Relaxed structures: W(110) on ZnGa2O4(001) (spinel structure)

The metal film is strained to fit the substrate, and the learned potential PET-MAD placed it. DFT then relaxed the substrate's upper half and the film's two nearest planes, with the rest of the film rigid.

The substrate's slab alone (32 Ga, 64 O and 16 Zn atoms), relaxed in r2SCAN+rVV10:
112
Lattice="5.8736 5.8736 0 -11.7472 11.7472 0 0 0 26.8932" pbc="T T F"
O 2.925 5.505 5.52
Zn 2.903 7.26 5.5
O -2.948 11.378 5.52
Zn -2.971 13.133 5.5
O -0.064 3.116 5.792
O 0.06 5.662 5.837
O -5.938 8.989 5.792
O 0.049 8.982 5.816
O -5.813 11.536 5.837
O -0.075 11.529 5.812
O -5.825 14.856 5.816
O -5.949 17.402 5.812
O -2.947 3.091 5.965
O 2.936 3.104 6.032
Ga 1.412 4.307 5.982
Ga -1.386 4.456 6.042
O -2.939 5.584 6.001
O -8.821 8.965 5.965
O -2.938 8.977 6.032
Ga -4.461 10.181 5.982
Ga -1.425 10.181 5.978
Ga -7.26 10.33 6.042
Ga 1.374 10.328 6.044
O -8.813 11.458 6.001
Ga -7.298 16.054 5.978
Ga -4.499 16.202 6.044
Zn -0.024 1.449 6.78
Zn -5.898 7.323 6.78
Zn -0.017 7.323 6.826
Zn -5.89 13.197 6.826
O 1.624 4.416 7.949
Ga -2.933 5.865 7.937
Ga -2.932 8.774 7.93
O -4.25 10.29 7.949
Ga -8.807 11.738 7.937
Ga -8.805 14.648 7.93
O -4.261 4.379 7.982
O -1.622 4.367 7.987
O 4.241 4.427 7.955
O -4.289 7.319 7.998
O -7.495 10.241 7.987
O -10.135 10.252 7.982
O -1.633 10.301 7.955
O -10.163 13.192 7.998
O -1.61 7.319 8.068
O 1.628 7.296 8.074
O 4.234 7.297 8.084
Ga 2.927 8.798 8.084
O -7.484 13.192 8.068
O -4.246 13.169 8.074
O -1.64 13.171 8.084
Ga -2.947 14.672 8.084
Ga 2.926 5.813 8.22
Ga -2.947 11.687 8.22
Zn 0 4.405 9.057
Zn -5.874 10.279 9.057
Zn 0 10.279 9.057
Zn -5.874 16.152 9.057
Ga 1.408 1.458 9.888
Ga -4.466 7.332 9.888
O -2.983 6.033 10.035
Ga -1.482 7.332 10.025
O -2.982 8.639 10.025
O 2.913 8.669 10.041
O -8.857 11.906 10.035
Ga -7.355 13.205 10.025
O -8.856 14.512 10.025
O -2.96 14.543 10.041
O -0.027 6.018 10.128
O 2.913 5.989 10.11
O -0.038 8.656 10.123
O -5.9 11.892 10.128
O -2.96 11.863 10.11
O -5.912 14.53 10.123
O 0.011 0.156 10.162
O 0.023 2.772 10.156
O -5.862 6.029 10.162
Ga 1.459 7.345 10.172
Ga 4.369 7.347 10.179
O -5.851 8.645 10.156
Ga -4.414 13.219 10.172
Ga -1.505 13.22 10.179
Zn -2.956 4.388 11.282
Zn 2.917 4.381 11.328
Zn -8.829 10.262 11.282
Zn -2.956 10.255 11.328
O -1.302 1.468 12.076
Ga -0.098 2.98 12.132
Ga 0.049 5.779 12.065
Ga 5.775 5.818 12.128
O -7.176 7.341 12.076
O -1.316 7.332 12.142
O 1.178 7.34 12.107
Ga -5.971 8.853 12.132
Ga 0.05 8.893 12.067
Ga -5.824 11.653 12.065
Ga -0.098 11.692 12.128
O -7.19 13.205 12.142
O -4.695 13.213 12.107
Ga -5.823 14.766 12.067
O 1.25 4.33 12.296
O -1.296 4.454 12.293
O -4.623 10.203 12.296
O -1.29 10.215 12.316
O -7.17 10.327 12.293
O 1.257 10.339 12.272
O -7.163 16.088 12.316
O -4.616 16.213 12.272
O 1.097 1.456 12.596
O -4.776 7.33 12.596
Zn -3.021 7.306 12.61
Zn -8.894 13.18 12.61

The strained film alone (76 W atoms), relaxed in r2SCAN+rVV10:
76
Lattice="5.8736 5.8736 0 -11.7472 11.7472 0 0 0 26.8932" pbc="T T F"
W 0.819 1.826 14.97
W -3.199 3.99 14.97
W -0.417 4.299 14.97
W 2.365 4.608 14.97
W -4.436 6.463 14.97
W -1.654 6.772 14.97
W 1.129 7.081 14.97
W 3.911 7.39 14.97
W -8.455 8.627 14.97
W -5.672 8.936 14.97
W -2.89 9.245 14.97
W -0.108 9.554 14.97
W -9.691 11.1 14.97
W -6.909 11.409 14.97
W -4.127 11.718 14.97
W -1.345 12.027 14.97
W -8.146 13.882 14.97
W -5.363 14.191 14.97
W -6.6 16.664 14.97
W 0.046 0.435 17.096
W -1.19 2.908 17.096
W 1.592 3.217 17.096
W -2.427 5.381 17.096
W 0.356 5.69 17.096
W 3.138 5.999 17.096
W -6.445 7.545 17.096
W -3.663 7.854 17.096
W -0.881 8.163 17.096
W 1.901 8.472 17.096
W -7.682 10.018 17.096
W -4.9 10.327 17.096
W -2.118 10.636 17.096
W 0.665 10.945 17.096
W -8.918 12.491 17.096
W -6.136 12.8 17.096
W -3.354 13.109 17.096
W -7.373 15.273 17.096
W -4.591 15.582 17.096
W 0.819 1.826 19.32
W -3.199 3.99 19.32
W -0.417 4.299 19.32
W 2.365 4.608 19.32
W -4.436 6.463 19.32
W -1.654 6.772 19.32
W 1.128 7.081 19.32
W 3.911 7.39 19.32
W -8.455 8.627 19.32
W -5.673 8.936 19.32
W -2.89 9.245 19.32
W -0.108 9.554 19.32
W -9.691 11.1 19.32
W -6.909 11.409 19.32
W -4.127 11.718 19.32
W -1.345 12.027 19.32
W -8.146 13.882 19.32
W -5.363 14.191 19.32
W -6.6 16.665 19.32
W 0.046 0.435 21.555
W -1.19 2.908 21.555
W 1.592 3.217 21.555
W -2.427 5.381 21.555
W 0.356 5.69 21.555
W 3.138 5.999 21.555
W -6.445 7.545 21.555
W -3.663 7.854 21.555
W -0.881 8.163 21.555
W 1.901 8.472 21.555
W -7.682 10.018 21.555
W -4.9 10.327 21.555
W -2.118 10.636 21.555
W 0.665 10.945 21.555
W -8.918 12.491 21.555
W -6.136 12.8 21.555
W -3.354 13.109 21.555
W -7.373 15.273 21.555
W -4.591 15.582 21.555
